Relaxed structures: Pmn21 Cu3PSe4(010) on I-42d CuPN2(110)

1 cell of Cu3PSe4(010) on 2 of CuPN2(110), with [001] along [1-10]; the film is strained by +0.4% and −1.0% in the plane and +0.4% along its normal. The learned potential PET-MAD placed the film on the substrate, for up to three pairs of terminations. DFT then relaxed up to 6 Å on each side of the interface, with the rest of the substrate held and the rest of the film rigid, and the same atoms of each slab alone.

The interface (48 Cu, 48 N, 32 P and 32 Se atoms), relaxed in r2SCAN+rVV10:
160
Lattice="3.9928 4.8645 0 -5.9265 4.8645 0 0 0 57.6" pbc="T T F"
N -3.778 3.248 6.624
N 1.181 3.248 6.624
Cu -0.231 2.076 6.917
Cu -1.198 6.941 6.917
N -1.915 5.206 7.391
N 3.045 5.206 7.391
P -3.369 4.457 7.48
P 1.591 4.457 7.48
Cu -2.926 2.503 8.427
Cu 2.034 2.503 8.427
N -4.38 5.368 8.422
N 0.58 5.368 8.422
P -0.975 4.859 8.695
P 3.985 4.859 8.695
N -1.06 3.24 8.961
N -2.027 8.104 8.961
N -0.592 0.812 10.016
N -1.558 5.677 10.016
Cu -3.45 4.848 10.239
Cu 1.509 4.848 10.239
P -0.482 2.437 10.257
P -1.449 7.302 10.257
N 1.1 2.829 10.49
N 0.134 7.694 10.49
N -1.385 2.841 11.577
N -2.352 7.706 11.577
Cu 0 0 11.81
P -2.963 2.432 11.81
P 1.996 2.432 11.81
Cu -0.967 4.864 11.81
N -4.018 5.679 12.077
N 0.941 5.678 12.077
N -3.535 3.246 13.117
N 1.425 3.246 13.117
Cu -0.483 2.432 13.384
P -3.447 4.865 13.384
P 1.513 4.864 13.384
Cu -1.45 7.297 13.384
N -1.877 5.267 13.65
N 3.083 5.267 13.65
N -4.356 5.267 14.691
N 0.603 5.267 14.691
P 0 0 14.957
Cu -2.963 2.432 14.957
Cu 1.996 2.432 14.957
P -0.967 4.864 14.957
N -1.055 3.246 15.223
N -2.022 8.111 15.223
N -0.572 0.814 16.264
N -1.539 5.679 16.264
P -0.483 2.432 16.53
Cu -3.447 4.865 16.53
Cu 1.513 4.864 16.53
P -1.45 7.297 16.53
N 1.087 2.834 16.797
N 0.12 7.699 16.797
N -1.393 2.834 17.837
N -2.36 7.699 17.837
Cu 0 0 18.104
P -2.963 2.432 18.104
P 1.996 2.432 18.104
Cu -0.967 4.864 18.104
N -4.018 5.679 18.37
N 0.941 5.678 18.37
N -3.535 3.246 19.411
N 1.425 3.246 19.411
Cu -0.481 2.428 19.668
P -3.439 4.868 19.678
P 1.518 4.868 19.684
Cu -1.449 7.302 19.687
N -1.863 5.269 19.926
N 3.097 5.257 19.924
N -4.359 5.281 20.982
N 0.626 5.272 20.996
P -0.946 4.856 21.244
Cu 1.98 2.445 21.279
P 3.983 4.858 21.262
Cu 1.02 7.302 21.273
N -1.025 3.228 21.478
N -2.029 8.095 21.515
N -0.621 0.806 22.544
N -1.538 5.633 22.545
P -0.515 2.414 22.832
Cu -3.425 4.808 22.762
P -1.457 7.247 22.836
N 1.077 2.81 23.13
Cu 1.629 4.762 23.063
N 0.115 7.677 23.065
N -1.377 2.914 24.115
N -2.415 7.567 24.127
P -3.921 6.93 24.316
P -2.953 2.455 24.455
N -4.138 5.387 24.507
Cu -0.566 4.663 24.563
N 1.042 5.706 24.703
Cu -1.839 9.348 24.74
Cu -3.592 4.001 25.986
Cu 2.124 5.251 26.244
Se 1.21 2.901 26.437
Se -1.743 5.552 26.625
Se -1.696 9.313 27.38
P -2.761 7.289 27.545
Se -2.451 2.306 27.631
Cu 0.018 5.503 28.15
Cu -4.915 4.99 29.633
Se -3.334 6.797 29.671
P -1.889 2.643 29.838
Se -0.337 4.305 30.086
Cu -1.308 6.327 30.825
Se -0.874 0.882 30.936
Se -3.797 3.282 30.943
Cu 1.836 3.789 30.884
Se 1.224 3.216 33.113
Se -1.835 5.734 33.111
Cu -0.347 1.458 33.22
Cu -3.247 3.838 33.214
P -2.803 7.474 34.209
Se -1.37 9.218 34.17
Cu 0.133 5.012 34.332
Se -2.338 1.994 34.404
Se -3.303 6.859 36.321
Cu -4.825 5.016 36.395
P -1.836 2.607 36.516
Se -0.402 4.352 36.557
Cu 1.714 3.837 37.511
Cu -1.314 6.321 37.508
Se -0.867 0.867 37.616
Se -3.736 3.215 37.612
Se 1.224 3.216 39.776
Se -1.835 5.734 39.774
Cu -0.347 1.458 39.883
Cu -3.247 3.838 39.877
Se -1.37 9.218 40.833
P -2.803 7.474 40.872
Cu 0.133 5.012 40.995
Se -2.338 1.994 41.068
Se -3.303 6.859 42.984
Cu -4.825 5.016 43.058
P -1.836 2.607 43.179
Se -0.402 4.352 43.22
Cu 1.714 3.837 44.174
Cu -1.314 6.321 44.171
Se -0.867 0.867 44.279
Se -3.736 3.215 44.275
Se 1.224 3.216 46.439
Se -1.835 5.734 46.437
Cu -0.369 1.468 46.536
Cu -3.249 3.836 46.53
Se -1.378 9.217 47.447
P -2.809 7.467 47.467
Se -2.32 2.031 47.751
Cu 0.154 5.039 47.844
Se -3.38 6.778 49.526
Cu -4.996 4.826 49.756
P -1.825 2.642 49.894
Cu 1.95 4.078 50.104
Se -0.379 4.383 50.104
Cu -1.141 6.603 50.108
Se -0.867 0.95 51.042
Se -3.671 3.255 51.042

The strained slab of Pmn21 Cu3PSe4(010) alone (24 Cu, 8 P and 32 Se atoms), relaxed in r2SCAN+rVV10:
64
Lattice="3.9928 4.8645 0 -5.9265 4.8645 0 0 0 38.4" pbc="T T F"
Se 1.29 3.196 6.889
Se -1.791 5.726 6.888
Cu -0.148 1.632 7.769
Cu -3.037 4.006 7.77
Se -1.346 9.162 7.785
P -2.788 7.412 8.017
Cu 0.049 4.827 8.15
Se 1.611 6.724 8.363
Cu -4.781 4.98 10.025
Se -3.268 6.824 10.161
P -1.82 2.542 10.435
Se -0.378 4.301 10.452
Se -0.784 0.782 11.447
Se -3.75 3.216 11.445
Cu 1.748 3.793 11.359
Cu -1.291 6.288 11.355
Se 1.243 3.153 13.616
Se -1.815 5.671 13.614
Cu -0.328 1.395 13.723
Cu -3.228 3.775 13.717
P -2.784 7.411 14.712
Se -1.35 9.155 14.673
Cu 0.152 4.949 14.835
Se -2.319 1.93 14.908
Se -3.283 6.795 16.824
Cu -4.806 4.952 16.898
P -1.817 2.544 17.019
Se -0.382 4.289 17.06
Cu 1.734 3.774 18.014
Cu -1.294 6.258 18.011
Se -0.848 0.804 18.119
Se -3.716 3.152 18.115
Se 1.243 3.153 20.279
Se -1.815 5.671 20.277
Cu -0.328 1.395 20.386
Cu -3.228 3.775 20.38
Se -1.35 9.155 21.336
P -2.784 7.411 21.375
Cu 0.152 4.949 21.498
Se -2.319 1.93 21.571
Se -3.283 6.795 23.487
Cu -4.806 4.952 23.561
P -1.817 2.544 23.682
Se -0.382 4.289 23.723
Cu 1.734 3.774 24.677
Cu -1.294 6.258 24.674
Se -0.848 0.804 24.782
Se -3.716 3.152 24.778
Se 1.243 3.153 26.942
Se -1.815 5.671 26.94
Cu -0.35 1.405 27.039
Cu -3.229 3.773 27.033
P -2.79 7.404 27.97
Se -1.359 9.154 27.951
Se -2.3 1.968 28.254
Cu 0.174 4.976 28.347
Se -3.36 6.715 30.029
Cu -4.977 4.763 30.259
P -1.805 2.579 30.397
Cu 1.97 4.015 30.607
Se -0.359 4.32 30.607
Cu -1.121 6.54 30.611
Se -0.847 0.886 31.545
Se -3.651 3.192 31.546
